Relaxed point defects in KNO3 (Pnma)

Each is one defect in a periodic cell, named by the atoms that it adds and removes. Nearby atoms may have rearranged, and its site needn't be the most stable one. Unless it was free, the lattice is the bulk crystal's, which may come from another functional.

Si in place of one N atom (K16N15O48Si, charge -1), relaxed in r2SCAN:
80
Lattice="-6.2262 0 9.1982 -6.2262 0 -9.1982 -6.2262 -10.8422 0" pbc="T T T"
O -9.96 -6.74 -8.227
O -6.821 -2.493 -7.531
O -6.811 -0.305 -7.515
N -9.919 -6.743 -6.964
N -6.827 -1.402 -6.89
O -9.895 -7.835 -6.334
O -9.928 -5.649 -6.33
O -6.873 -1.413 -5.631
K -13.96 -9.488 -5.354
K -7.831 -4.075 -5.358
O -11.771 -9.489 -3.92
K -10.917 -6.814 -3.809
K -4.681 -1.32 -3.812
O -5.637 -4.155 -3.627
O -11.863 -3.98 -3.627
O -15.038 -10.579 -2.876
O -8.649 -10.581 -2.886
O -15.046 -8.393 -2.875
O -8.658 -8.394 -2.884
O -8.76 -5.151 -2.897
O -8.769 -2.964 -2.889
Si -11.821 -9.487 -2.35
N -5.655 -4.156 -2.364
N -11.881 -3.978 -2.364
N -8.651 -9.488 -2.253
N -8.765 -4.06 -2.261
N -15.055 -9.487 -2.243
O -5.647 -5.252 -1.732
O -11.882 -5.067 -1.733
O -5.656 -3.066 -1.734
O -11.874 -2.881 -1.733
O -11.809 -8.13 -1.562
O -5.567 -0.003 -1.563
O -15.049 -9.488 -0.982
O -8.626 -9.488 -0.991
O -8.743 -4.065 -0.999
K -13.906 -6.794 -0.768
K -7.795 -6.777 -0.777
K -1.568 -1.355 -0.775
K -7.665 -1.331 -0.773
K -10.96 -9.488 0.704
K -10.939 -4.087 0.748
K -4.711 -4.048 0.743
K -17.18 -9.489 0.807
O -9.91 -6.761 1.022
O -9.959 -1.387 0.967
O -3.682 -1.367 1.023
O -6.809 -7.826 1.681
O -13.032 -5.688 1.75
O -6.819 -5.639 1.663
O -6.803 -2.441 1.749
O -13.066 -7.874 1.766
O -6.837 -0.255 1.765
N -9.917 -1.387 2.229
N -9.912 -6.772 2.282
N -6.825 -6.729 2.306
N -3.686 -1.36 2.283
N -13.045 -6.779 2.388
N -6.817 -1.35 2.387
O -9.919 -7.868 2.907
O -9.933 -5.679 2.921
O -9.925 -2.482 2.862
O -3.707 -2.454 2.92
O -9.893 -0.297 2.861
O -3.693 -0.265 2.91
O -6.872 -6.717 3.564
O -13.063 -6.767 3.651
O -6.836 -1.36 3.65
K -14.11 -9.489 3.846
K -7.829 -4.061 3.838
K -10.857 -6.807 5.363
K -4.632 -1.32 5.367
O -11.861 -9.49 5.613
O -8.769 -5.168 6.306
O -8.758 -2.981 6.301
N -11.876 -9.488 6.876
N -8.765 -4.073 6.935
O -11.871 -10.581 7.509
O -11.873 -8.394 7.506
O -8.744 -4.07 8.197

Si in place of one N atom (K16N15O48Si, charge +1), loosely relaxed in r2SCAN:
80
Lattice="-6.2262 0 9.1982 -6.2262 0 -9.1982 -6.2262 -10.8422 0" pbc="T T T"
O -9.978 -6.809 -8.357
O -6.842 -0.352 -7.585
O -6.788 -2.533 -7.522
N -9.897 -6.811 -7.094
N -6.802 -1.427 -6.918
O -9.9 -7.902 -6.464
O -9.839 -5.716 -6.467
K -14.005 -9.475 -5.709
O -6.803 -1.386 -5.657
K -7.816 -4.049 -5.348
O -11.715 -9.594 -4.071
K -4.37 -1.373 -4.11
K -10.737 -6.84 -4.025
O -11.783 -4.219 -3.654
O -5.553 -3.911 -3.668
O -14.1 -10.125 -2.941
O -8.778 -5.097 -2.94
O -8.711 -2.91 -2.85
O -8.79 -10.578 -2.817
O -8.832 -8.395 -2.825
Si -12.45 -9.705 -2.736
O -15.17 -8.248 -2.441
N -11.845 -4.255 -2.396
N -5.623 -3.837 -2.411
N -8.762 -4.033 -2.267
N -8.825 -9.485 -2.185
N -14.962 -9.399 -2.105
O -11.794 -5.367 -1.791
O -5.556 -2.709 -1.838
O -5.737 -4.887 -1.72
O -11.936 -3.184 -1.735
O -12.381 -8.794 -1.358
O -11.981 -10.35 -1.288
O -15.405 -10.008 -1.156
O -8.774 -4.083 -1.005
O -8.827 -9.48 -0.927
K -7.785 -6.721 -0.814
K -1.561 -1.388 -0.788
K -7.686 -1.553 -0.574
K -13.898 -6.53 -0.537
K -10.918 -4.122 0.743
K -4.685 -4.011 0.748
K -17.357 -9.487 0.762
O -10.038 -1.347 0.789
K -10.849 -9.453 1.002
O -9.887 -6.769 1.124
O -3.687 -1.317 1.093
O -6.834 -7.772 1.586
O -6.794 -5.591 1.667
O -13.019 -7.851 1.824
O -6.702 -2.439 1.842
O -6.8 -0.255 1.803
O -12.929 -5.668 1.885
N -9.879 -1.345 2.042
N -6.802 -6.702 2.26
N -9.899 -6.718 2.385
N -3.682 -1.376 2.352
N -13.014 -6.776 2.488
N -6.784 -1.336 2.455
O -9.772 -2.44 2.665
O -9.849 -0.254 2.674
O -3.699 -2.493 2.938
O -9.929 -5.606 2.976
O -3.686 -0.31 3.036
O -9.907 -7.791 3.059
O -6.803 -6.754 3.521
O -13.119 -6.803 3.743
O -6.875 -1.322 3.712
K -7.784 -4.083 3.836
K -14.093 -9.491 3.901
K -10.963 -6.649 5.447
K -4.722 -1.488 5.409
O -11.616 -9.508 5.572
O -8.717 -3.022 6.261
O -8.704 -5.207 6.36
N -11.878 -9.513 6.81
N -8.738 -4.083 6.939
O -11.975 -10.609 7.429
O -12.004 -8.422 7.433
O -8.767 -4.025 8.2

Si in place of one N atom (K16N15O48Si, atomic moments summing to 0.8 μB), loosely relaxed in r2SCAN:
80
Lattice="-6.2262 0 9.1982 -6.2262 0 -9.1982 -6.2262 -10.8422 0" pbc="T T T"
O -9.923 -6.779 -8.302
O -6.835 -0.3 -7.554
O -6.823 -2.486 -7.517
N -9.889 -6.772 -7.04
N -6.836 -1.384 -6.902
O -9.879 -7.858 -6.402
O -9.89 -5.673 -6.413
O -6.875 -1.361 -5.641
K -13.97 -9.468 -5.512
K -7.848 -4.03 -5.37
O -11.759 -9.36 -3.951
K -10.718 -6.723 -3.9
K -4.691 -1.273 -3.786
O -5.66 -4.05 -3.61
O -11.87 -4.02 -3.639
O -15.238 -10.513 -3.06
O -8.814 -10.573 -2.851
O -8.603 -8.398 -2.868
O -8.712 -5.12 -2.932
O -8.809 -2.936 -2.843
O -14.005 -8.768 -2.582
Si -12.208 -9.272 -2.433
N -11.873 -4.021 -2.375
N -8.768 -4.055 -2.259
N -5.663 -4.066 -2.349
N -14.844 -9.729 -2.194
N -8.707 -9.48 -2.228
O -12.288 -10.668 -1.685
O -5.653 -5.167 -1.727
O -11.811 -5.111 -1.747
O -5.651 -2.981 -1.705
O -11.914 -2.928 -1.742
O -11.643 -8.065 -1.577
O -15.155 -9.772 -1.004
O -8.672 -9.475 -0.966
O -8.757 -4.109 -0.997
K -7.76 -6.773 -0.778
K -1.569 -1.367 -0.8
K -13.814 -6.677 -0.664
K -7.733 -1.536 -0.612
K -10.913 -9.474 0.72
K -17.241 -9.512 0.795
K -10.932 -4.084 0.761
K -4.698 -4.05 0.75
O -9.892 -6.781 1.046
O -9.959 -1.393 1.018
O -3.7 -1.342 0.998
O -6.765 -7.786 1.672
O -6.842 -5.6 1.687
O -13.006 -7.864 1.793
O -12.989 -5.676 1.805
O -6.77 -2.467 1.827
O -6.797 -0.28 1.779
N -9.905 -6.768 2.304
N -6.8 -6.696 2.313
N -9.962 -1.377 2.282
N -3.706 -1.341 2.259
N -13.034 -6.775 2.43
N -6.835 -1.358 2.431
O -9.96 -5.668 2.927
O -9.975 -2.463 2.926
O -3.73 -2.435 2.891
O -9.977 -0.275 2.896
O -3.711 -0.249 2.893
O -9.89 -7.854 2.952
O -6.817 -6.706 3.573
O -13.133 -6.778 3.687
O -6.963 -1.337 3.687
K -14.127 -9.497 3.861
K -7.873 -4.07 3.867
K -10.938 -6.716 5.344
K -4.759 -1.365 5.327
O -11.828 -9.446 5.56
O -8.838 -3.044 6.317
O -8.77 -5.232 6.359
N -11.84 -9.459 6.823
N -8.781 -4.123 6.968
O -11.98 -10.545 7.446
O -11.683 -8.379 7.465
O -8.71 -4.096 8.229

S in place of one N atom (K16N15O48S, charge +1), loosely relaxed in r2SCAN:
80
Lattice="-6.2262 0 9.1982 -6.2262 0 -9.1982 -6.2262 -10.8422 0" pbc="T T T"
O -9.969 -6.801 -8.243
O -6.835 -0.283 -7.49
O -6.747 -2.465 -7.443
N -9.952 -6.792 -6.978
N -6.795 -1.364 -6.833
O -9.901 -5.696 -6.356
O -10.011 -7.879 -6.339
O -6.829 -1.336 -5.571
K -14.105 -9.481 -5.544
K -7.831 -4.052 -5.353
O -11.781 -9.628 -3.856
K -10.849 -6.738 -3.893
K -4.456 -1.465 -3.946
O -11.879 -4.122 -3.604
O -5.626 -4.057 -3.628
O -8.623 -10.59 -2.859
O -8.82 -5.09 -2.918
O -8.759 -2.904 -2.85
O -8.96 -8.43 -2.828
O -13.897 -10.175 -2.703
O -15.264 -8.434 -2.735
S -12.188 -9.658 -2.486
N -5.647 -4.047 -2.365
N -11.872 -4.116 -2.342
N -8.776 -4.02 -2.253
N -8.785 -9.518 -2.21
N -14.78 -9.307 -2.04
O -12.33 -8.39 -1.83
O -11.687 -10.728 -1.678
O -11.854 -5.208 -1.704
O -5.717 -5.129 -1.72
O -11.859 -3.022 -1.715
O -5.572 -2.948 -1.745
O -8.723 -4.06 -0.992
O -14.954 -9.522 -0.856
O -8.756 -9.531 -0.95
K -7.812 -6.764 -0.796
K -1.457 -1.369 -0.757
K -7.644 -1.518 -0.651
K -13.981 -6.54 -0.611
K -17.312 -9.464 0.783
K -10.926 -9.488 0.841
K -10.902 -4.064 0.765
K -4.699 -4.066 0.753
O -9.926 -1.285 0.89
O -9.967 -6.791 1.028
O -3.691 -1.336 1.007
O -13.07 -7.845 1.725
O -6.897 -7.847 1.664
O -6.801 -5.665 1.709
O -6.822 -0.259 1.739
O -12.98 -5.661 1.797
O -6.72 -2.442 1.79
N -9.892 -1.312 2.152
N -9.955 -6.772 2.289
N -6.845 -6.766 2.318
N -3.689 -1.367 2.266
N -13.061 -6.771 2.393
N -6.811 -1.338 2.398
O -9.817 -2.418 2.759
O -9.957 -0.236 2.808
O -9.986 -7.858 2.938
O -9.939 -5.674 2.909
O -3.685 -2.473 2.874
O -3.718 -0.288 2.93
O -13.159 -6.805 3.649
O -6.863 -6.798 3.582
O -6.918 -1.315 3.653
K -14.112 -9.472 3.847
K -7.819 -4.092 3.82
K -11.004 -6.715 5.348
K -4.735 -1.47 5.305
O -11.756 -9.528 5.524
O -8.679 -3.003 6.267
O -8.821 -5.186 6.357
N -11.807 -9.524 6.785
N -8.755 -4.066 6.94
O -11.59 -10.595 7.427
O -12.04 -8.453 7.408
O -8.739 -4.011 8.203

S in place of one N atom (K16N15O48S, charge -1), loosely relaxed in r2SCAN:
80
Lattice="-6.2262 0 9.1982 -6.2262 0 -9.1982 -6.2262 -10.8422 0" pbc="T T T"
O -10.027 -6.705 -8.194
O -6.9 -2.483 -7.544
O -6.839 -0.295 -7.503
N -9.977 -6.722 -6.933
N -6.834 -1.4 -6.893
O -9.949 -7.822 -6.316
O -9.982 -5.637 -6.284
O -6.789 -1.423 -5.634
K -7.869 -4.06 -5.34
K -13.945 -9.487 -5.227
K -4.528 -1.45 -3.916
O -11.269 -9.555 -3.81
K -10.89 -6.882 -3.734
O -5.641 -4.124 -3.613
O -11.83 -4.025 -3.631
O -13.221 -10.586 -2.899
O -8.533 -10.499 -2.861
O -15.306 -8.484 -2.89
O -8.776 -2.904 -2.851
O -8.689 -8.319 -2.845
O -8.788 -5.09 -2.84
S -11.982 -9.862 -2.544
N -11.901 -4.038 -2.372
N -15.505 -9.564 -2.258
N -5.659 -4.104 -2.349
N -8.63 -9.421 -2.224
N -8.781 -3.993 -2.211
O -12.239 -8.587 -1.825
O -11.185 -10.745 -1.66
O -5.658 -5.19 -1.701
O -11.942 -5.138 -1.75
O -11.907 -2.95 -1.728
O -5.651 -3.003 -1.737
O -15.274 -9.506 -1.013
O -8.629 -9.423 -0.961
O -8.754 -3.987 -0.95
K -14.069 -6.932 -0.842
K -1.659 -1.334 -0.765
K -7.686 -1.203 -0.789
K -7.769 -6.726 -0.732
K -10.912 -9.445 0.661
K -11.021 -4.089 0.726
K -17.237 -9.485 0.799
K -4.732 -4.006 0.782
O -10.023 -1.406 0.903
O -9.977 -6.739 0.975
O -3.737 -1.317 1.097
O -13.052 -7.874 1.714
O -13.122 -5.686 1.675
O -6.837 -5.66 1.74
O -6.828 -2.39 1.725
O -6.841 -7.848 1.758
O -6.77 -0.202 1.76
N -9.939 -6.761 2.239
N -9.912 -1.418 2.158
N -13.088 -6.771 2.322
N -6.831 -6.751 2.381
N -6.794 -1.304 2.374
N -3.7 -1.302 2.358
O -9.91 -2.519 2.783
O -9.831 -0.333 2.796
O -9.904 -7.86 2.853
O -9.961 -5.674 2.884
O -3.733 -2.389 3.004
O -3.657 -0.201 2.974
O -13.115 -6.747 3.586
O -6.842 -6.739 3.642
O -6.811 -1.324 3.635
K -7.808 -4.05 3.833
K -14.151 -9.453 3.853
K -10.933 -6.824 5.344
K -4.602 -1.205 5.486
O -11.997 -9.474 5.638
O -8.792 -5.19 6.288
O -8.713 -3.007 6.307
N -12.008 -9.463 6.899
N -8.774 -4.106 6.932
O -12.01 -10.548 7.541
O -11.985 -8.364 7.519
O -8.794 -4.111 8.192

S in place of one N atom (K16N15O48S, atomic moments summing to 0.8 μB), loosely relaxed in r2SCAN:
80
Lattice="-6.2262 0 9.1982 -6.2262 0 -9.1982 -6.2262 -10.8422 0" pbc="T T T"
K -11.103 -9.485 -8.338
O -9.988 -6.764 -8.213
O -6.812 -2.506 -7.502
O -6.849 -0.319 -7.5
N -9.964 -6.77 -6.949
N -6.816 -1.414 -6.867
O -9.978 -7.866 -6.324
O -9.952 -5.679 -6.314
O -6.813 -1.408 -5.608
K -13.996 -9.506 -5.413
K -7.867 -4.063 -5.347
O -11.569 -9.585 -3.851
K -4.496 -1.406 -3.9
K -10.897 -6.877 -3.788
O -11.854 -4.095 -3.615
O -5.645 -4.088 -3.627
O -8.569 -10.567 -2.872
O -13.603 -10.373 -2.856
O -8.76 -8.389 -2.859
O -8.818 -5.107 -2.872
O -8.772 -2.919 -2.866
S -12.243 -9.772 -2.556
O -15.342 -8.284 -2.607
N -11.868 -4.079 -2.354
N -5.642 -4.081 -2.363
N -8.678 -9.484 -2.235
N -8.774 -4.017 -2.237
N -15.226 -9.292 -1.933
O -12.396 -8.479 -1.867
O -11.527 -10.726 -1.695
O -11.869 -5.168 -1.712
O -5.685 -5.174 -1.729
O -11.858 -2.981 -1.73
O -5.569 -2.99 -1.737
O -8.668 -9.489 -0.972
O -8.704 -4.024 -0.977
K -7.783 -6.754 -0.77
K -7.597 -1.361 -0.777
K -1.534 -1.361 -0.767
O -15.074 -9.391 -0.726
K -13.948 -6.649 -0.686
K -10.947 -9.473 0.662
K -10.92 -4.071 0.751
K -4.706 -4.052 0.761
O -9.936 -1.346 0.898
O -9.969 -6.784 0.995
O -3.709 -1.327 1.018
O -13.056 -7.851 1.723
O -6.884 -7.84 1.7
O -6.83 -5.656 1.717
O -6.772 -2.428 1.728
O -6.801 -0.238 1.73
O -13.033 -5.662 1.757
N -9.889 -1.361 2.159
N -9.945 -6.792 2.257
N -6.852 -6.752 2.342
N -3.697 -1.333 2.278
N -13.071 -6.767 2.369
N -6.802 -1.333 2.358
O -9.862 -2.462 2.78
O -9.895 -0.276 2.805
O -9.949 -7.887 2.884
O -9.942 -5.697 2.89
O -3.704 -2.432 2.904
O -3.704 -0.242 2.917
O -13.149 -6.782 3.629
O -6.866 -6.761 3.604
O -6.858 -1.337 3.619
K -14.114 -9.477 3.836
K -7.818 -4.071 3.821
K -11.004 -6.746 5.314
K -4.691 -1.391 5.346
O -11.842 -9.511 5.589
O -8.816 -5.177 6.316
O -8.685 -2.993 6.283
N -11.87 -9.506 6.851
N -8.758 -4.074 6.93
O -11.761 -10.594 7.487
O -11.964 -8.417 7.48
O -8.747 -4.055 8.193

S in place of one N atom (K16N15O48S, charge +1), relaxed in HSE06:
80
Lattice="-6.2262 0 9.1982 -6.2262 0 -9.1982 -6.2262 -10.8422 0" pbc="T T T"
O -9.972 -6.805 -8.232
O -6.837 -0.294 -7.484
O -6.744 -2.456 -7.435
N -9.95 -6.792 -6.979
N -6.795 -1.364 -6.831
O -9.898 -5.704 -6.365
O -10.004 -7.868 -6.346
K -14.108 -9.477 -5.557
O -6.83 -1.336 -5.581
K -7.827 -4.05 -5.353
K -10.85 -6.737 -3.896
K -4.455 -1.467 -3.947
O -11.799 -9.637 -3.84
O -11.876 -4.12 -3.591
O -5.626 -4.058 -3.613
O -8.819 -5.078 -2.916
O -8.632 -10.579 -2.848
O -8.965 -8.438 -2.819
O -8.76 -2.911 -2.847
O -13.898 -10.153 -2.706
O -15.263 -8.448 -2.729
S -12.214 -9.658 -2.482
N -5.648 -4.047 -2.362
N -11.874 -4.116 -2.34
N -8.777 -4.018 -2.257
N -8.79 -9.515 -2.207
N -14.765 -9.31 -2.047
O -12.338 -8.394 -1.837
O -11.717 -10.724 -1.683
O -11.859 -5.198 -1.711
O -5.717 -5.121 -1.725
O -11.862 -3.033 -1.717
O -5.576 -2.958 -1.75
O -8.758 -9.523 -0.958
O -8.728 -4.059 -1.008
O -14.938 -9.531 -0.872
K -7.813 -6.762 -0.794
K -1.459 -1.367 -0.755
K -13.973 -6.531 -0.606
K -7.645 -1.53 -0.639
K -17.309 -9.466 0.78
K -10.925 -9.49 0.833
K -10.903 -4.066 0.765
K -4.696 -4.065 0.754
O -9.931 -1.289 0.9
O -9.967 -6.788 1.039
O -3.691 -1.337 1.021
O -13.07 -7.834 1.733
O -6.893 -7.834 1.665
O -6.8 -5.673 1.714
O -6.82 -0.269 1.748
O -12.98 -5.67 1.803
O -6.717 -2.434 1.8
N -9.894 -1.313 2.15
N -9.954 -6.767 2.289
N -6.843 -6.765 2.316
N -3.685 -1.368 2.268
N -13.06 -6.771 2.393
N -6.807 -1.339 2.399
O -9.82 -2.409 2.75
O -9.954 -0.248 2.803
O -9.987 -7.844 2.931
O -9.933 -5.68 2.903
O -3.675 -2.464 2.871
O -3.716 -0.299 2.925
O -13.154 -6.808 3.638
O -6.861 -6.798 3.568
O -6.909 -1.318 3.643
K -7.818 -4.092 3.822
K -14.109 -9.474 3.854
K -11.008 -6.716 5.347
K -4.734 -1.473 5.307
O -11.749 -9.528 5.532
O -8.684 -3.014 6.273
O -8.82 -5.174 6.36
N -11.799 -9.526 6.781
N -8.757 -4.067 6.94
O -11.59 -10.585 7.421
O -12.027 -8.466 7.401
O -8.742 -4.01 8.191

S in place of one N atom (K16N15O48S, atomic moments summing to 0.8 μB), loosely relaxed in HSE06:
80
Lattice="-6.2262 0 9.1982 -6.2262 0 -9.1982 -6.2262 -10.8422 0" pbc="T T T"
K -11.118 -9.489 -8.328
O -9.982 -6.764 -8.206
O -6.81 -2.5 -7.5
O -6.849 -0.335 -7.498
N -9.961 -6.768 -6.953
N -6.816 -1.42 -6.869
O -9.976 -7.854 -6.333
O -9.95 -5.689 -6.322
O -6.815 -1.419 -5.622
K -13.996 -9.518 -5.406
K -7.868 -4.062 -5.341
K -4.492 -1.391 -3.896
O -11.59 -9.584 -3.841
K -10.908 -6.892 -3.784
O -11.854 -4.092 -3.606
O -5.644 -4.087 -3.615
O -8.569 -10.555 -2.866
O -8.764 -8.398 -2.851
O -8.819 -5.094 -2.868
O -8.776 -2.927 -2.858
O -13.609 -10.361 -2.843
S -12.261 -9.776 -2.556
O -15.341 -8.28 -2.595
N -11.868 -4.079 -2.358
N -5.642 -4.087 -2.364
N -8.681 -9.484 -2.234
N -8.775 -4.015 -2.238
N -15.235 -9.267 -1.915
O -12.407 -8.491 -1.869
O -11.54 -10.719 -1.704
O -11.864 -5.156 -1.719
O -5.686 -5.169 -1.735
O -11.861 -2.991 -1.739
O -5.569 -3.007 -1.742
O -8.669 -9.487 -0.983
O -8.704 -4.02 -0.989
K -7.789 -6.751 -0.771
K -7.584 -1.365 -0.783
K -1.539 -1.362 -0.769
O -15.076 -9.381 -0.727
K -13.918 -6.634 -0.682
K -10.946 -9.476 0.645
K -10.915 -4.073 0.749
K -4.704 -4.048 0.761
O -9.936 -1.348 0.904
O -9.971 -6.788 1.008
O -3.71 -1.328 1.033
O -13.052 -7.838 1.731
O -6.887 -7.829 1.71
O -6.828 -5.666 1.724
O -6.771 -2.416 1.73
O -6.801 -0.25 1.733
O -13.027 -5.671 1.768
N -9.888 -1.36 2.154
N -9.946 -6.793 2.259
N -6.854 -6.751 2.345
N -3.696 -1.332 2.28
N -13.069 -6.766 2.373
N -6.801 -1.333 2.357
O -9.86 -2.451 2.769
O -9.892 -0.287 2.794
O -9.95 -7.877 2.883
O -9.94 -5.71 2.888
O -3.701 -2.42 2.903
O -3.702 -0.252 2.914
O -13.153 -6.785 3.621
O -6.872 -6.762 3.594
O -6.857 -1.337 3.607
K -14.115 -9.479 3.838
K -7.818 -4.066 3.819
K -11.01 -6.738 5.311
K -4.687 -1.394 5.342
O -11.824 -9.51 5.597
O -8.817 -5.171 6.32
O -8.691 -3.009 6.286
N -11.855 -9.51 6.846
N -8.76 -4.079 6.928
O -11.744 -10.587 7.478
O -11.955 -8.432 7.472
O -8.745 -4.056 8.179

S in place of one N atom (K16N15O48S, charge -1), loosely relaxed in HSE06:
80
Lattice="-6.2262 0 9.1982 -6.2262 0 -9.1982 -6.2262 -10.8422 0" pbc="T T T"
O -10.025 -6.702 -8.183
O -6.895 -2.472 -7.54
O -6.838 -0.306 -7.5
N -9.976 -6.718 -6.934
N -6.834 -1.399 -6.893
O -9.947 -7.808 -6.323
O -9.981 -5.644 -6.289
O -6.793 -1.428 -5.646
K -7.869 -4.063 -5.336
K -13.952 -9.488 -5.221
K -4.53 -1.449 -3.916
O -11.277 -9.563 -3.804
K -10.891 -6.89 -3.729
O -5.644 -4.124 -3.6
O -11.829 -4.026 -3.623
O -13.216 -10.579 -2.894
O -8.531 -10.484 -2.853
O -15.308 -8.487 -2.879
O -8.692 -8.324 -2.831
O -8.794 -5.074 -2.831
O -8.778 -2.907 -2.841
S -11.983 -9.861 -2.546
N -11.9 -4.038 -2.377
N -15.503 -9.554 -2.252
N -5.663 -4.106 -2.347
N -8.632 -9.417 -2.219
N -8.784 -3.987 -2.21
O -12.246 -8.596 -1.837
O -11.943 -5.126 -1.757
O -11.195 -10.744 -1.674
O -5.666 -5.182 -1.707
O -11.906 -2.961 -1.738
O -5.654 -3.017 -1.738
O -15.27 -9.504 -1.02
O -8.631 -9.42 -0.967
O -8.755 -3.98 -0.961
K -14.062 -6.943 -0.85
K -1.661 -1.326 -0.77
K -7.68 -1.195 -0.793
K -7.767 -6.727 -0.729
K -10.916 -9.45 0.646
K -11.024 -4.091 0.724
K -17.236 -9.485 0.797
K -4.729 -4.005 0.783
O -10.02 -1.411 0.908
O -9.98 -6.741 0.99
O -3.737 -1.324 1.115
O -13.051 -7.862 1.712
O -13.12 -5.698 1.674
O -6.827 -2.377 1.726
O -6.841 -7.837 1.77
O -6.837 -5.672 1.751
O -6.772 -0.213 1.762
N -9.942 -6.759 2.242
N -9.912 -1.418 2.151
N -13.087 -6.77 2.318
N -6.833 -6.751 2.388
N -6.795 -1.304 2.372
N -3.699 -1.304 2.363
O -9.907 -7.848 2.849
O -9.907 -2.507 2.773
O -9.833 -0.344 2.786
O -9.962 -5.682 2.882
O -3.73 -2.381 3.003
O -3.657 -0.215 2.975
O -13.113 -6.75 3.57
O -6.846 -6.74 3.638
O -6.812 -1.328 3.622
K -7.806 -4.047 3.833
K -14.152 -9.455 3.859
K -10.933 -6.826 5.345
K -4.592 -1.2 5.488
O -11.986 -9.474 5.647
O -8.794 -5.183 6.296
O -8.718 -3.019 6.314
N -12 -9.466 6.897
N -8.775 -4.108 6.933
O -11.998 -10.541 7.533
O -11.984 -8.378 7.513
O -8.792 -4.113 8.181

One interstitial H atom (HK16N16O48, charge +1), loosely relaxed in r2SCAN:
81
Lattice="-6.2262 0 9.1982 -6.2262 0 -9.1982 -6.2262 -10.8422 0" pbc="T T T"
O -9.942 -6.744 -8.195
O -13.011 -10.817 -7.052
O -6.616 -2.152 -6.998
N -9.929 -6.746 -6.933
N -6.65 -1.046 -6.441
O -9.978 -7.84 -6.303
O -9.892 -5.652 -6.304
K -7.819 -4.093 -5.312
O -6.565 -1.015 -5.13
H -12.413 -10.748 -4.631
O -12.064 -9.732 -4.146
K -10.825 -6.734 -3.874
K -4.173 -1.703 -3.887
O -11.74 -4.053 -3.595
O -5.605 -4.08 -3.598
O -15.01 -10.496 -2.887
O -8.766 -5.172 -2.867
O -8.714 -2.984 -2.883
O -8.886 -10.578 -2.813
N -11.995 -9.828 -2.822
O -8.784 -8.397 -2.844
O -15.038 -8.31 -2.78
N -11.812 -4.065 -2.336
N -5.597 -4.063 -2.331
O -5.833 -0.105 -2.308
N -8.817 -9.477 -2.195
N -14.971 -9.434 -2.203
O -11.839 -8.781 -2.186
N -8.738 -4.075 -2.244
O -11.907 -5.169 -1.724
O -5.7 -5.14 -1.688
O -11.767 -2.984 -1.687
O -5.459 -2.966 -1.721
O -14.833 -9.496 -0.951
O -8.713 -4.071 -0.982
O -8.764 -9.47 -0.934
K -7.769 -1.416 -0.764
K -7.738 -6.766 -0.737
K -13.999 -6.731 -0.722
K -1.399 -1.305 -0.642
K -11.077 -9.481 0.661
K -17.144 -9.41 0.757
K -10.912 -4.067 0.757
K -4.65 -4.047 0.779
O -10.023 -6.735 0.913
O -10.033 -1.286 0.915
O -3.674 -1.299 0.957
O -6.941 -7.865 1.748
O -13.143 -7.834 1.697
O -12.975 -5.652 1.747
O -6.697 -5.691 1.735
O -6.675 -2.419 1.724
O -6.894 -0.243 1.701
N -10.047 -6.726 2.173
N -9.899 -1.354 2.167
N -3.655 -1.292 2.218
N -6.793 -1.327 2.345
N -13.084 -6.757 2.354
N -6.827 -6.771 2.37
O -9.7 -2.47 2.723
O -10.295 -7.797 2.8
O -9.849 -5.659 2.814
O -3.795 -0.199 2.84
O -3.518 -2.368 2.86
O -9.996 -0.306 2.869
O -13.159 -6.78 3.612
O -6.868 -6.761 3.635
O -6.834 -1.315 3.606
K -14.085 -9.482 3.849
K -8.304 -9.183 3.829
K -7.696 -4.083 3.829
K -10.94 -6.734 5.362
K -4.623 -1.34 5.365
O -11.848 -9.477 5.595
O -8.821 -5.119 6.394
O -8.373 -2.981 6.392
N -11.873 -9.468 6.857
N -8.612 -4.049 7.027
O -11.881 -10.561 7.492
O -11.862 -8.372 7.482
O -8.616 -4.043 8.288

One interstitial H atom (HK16N16O48, charge -1), loosely relaxed in r2SCAN:
81
Lattice="-6.2262 0 9.1982 -6.2262 0 -9.1982 -6.2262 -10.8422 0" pbc="T T T"
O -9.927 -6.803 -8.291
O -6.825 -2.451 -7.367
O -6.824 -0.262 -7.367
N -9.858 -6.851 -7.035
N -6.83 -1.357 -6.739
O -9.846 -7.966 -6.441
O -9.824 -5.779 -6.363
O -6.869 -1.353 -5.477
K -14.04 -9.469 -5.322
K -7.817 -4.087 -5.325
K -10.659 -6.959 -3.891
O -11.646 -4.349 -3.782
K -4.683 -1.351 -3.785
O -11.85 -9.532 -3.529
O -5.624 -4.028 -3.531
K -10.833 -1.358 -3.344
O -14.937 -10.455 -2.86
O -14.827 -8.272 -2.867
O -8.602 -5.284 -2.866
O -8.713 -3.101 -2.862
O -8.899 -10.634 -2.757
O -8.571 -8.475 -2.809
N -11.882 -4.346 -2.542
N -11.851 -9.526 -2.264
N -5.624 -4.031 -2.266
N -14.878 -9.364 -2.23
N -8.652 -4.192 -2.23
N -8.751 -9.544 -2.15
O -12.318 -3.311 -1.983
O -11.657 -5.383 -1.848
O -11.941 -10.611 -1.63
O -11.738 -8.432 -1.643
O -5.508 -5.126 -1.647
O -5.716 -2.946 -1.632
O -14.841 -9.363 -0.97
O -8.613 -4.198 -0.97
O -8.754 -9.509 -0.891
K -7.618 -6.822 -0.722
K -13.838 -6.726 -0.723
K -7.948 -1.356 -0.707
O -10.712 -1.357 -0.545
H -10.424 -1.353 0.388
K -17.169 -9.639 0.608
K -10.947 -3.916 0.607
K -10.89 -9.542 0.859
O -9.925 -6.746 0.905
K -4.677 -4.014 0.858
O -3.66 -1.352 1.229
O -6.793 -2.447 1.746
O -6.794 -0.261 1.747
O -12.964 -7.853 1.765
O -6.718 -7.884 1.761
O -12.95 -5.664 1.759
O -6.747 -5.695 1.766
N -9.857 -6.703 2.162
N -9.83 -1.352 2.289
N -12.962 -6.757 2.393
N -6.738 -6.792 2.395
N -6.786 -1.354 2.381
N -3.698 -1.356 2.494
O -9.816 -7.775 2.835
O -9.852 -5.588 2.756
O -9.895 -2.428 2.953
O -9.896 -0.283 2.964
O -3.73 -2.448 3.126
O -3.727 -0.261 3.123
O -6.798 -1.351 3.641
O -12.996 -6.753 3.655
O -6.775 -6.791 3.656
K -14.005 -9.536 3.882
K -7.789 -4.02 3.878
K -10.657 -6.594 5.308
O -11.648 -9.206 5.419
O -8.573 -5.08 6.389
O -8.903 -2.921 6.443
N -11.882 -9.205 6.661
N -8.753 -4.012 7.049
O -12.318 -10.241 7.218
O -11.655 -8.17 7.356
O -8.755 -4.055 8.307
K -7.457 -1.357 8.498
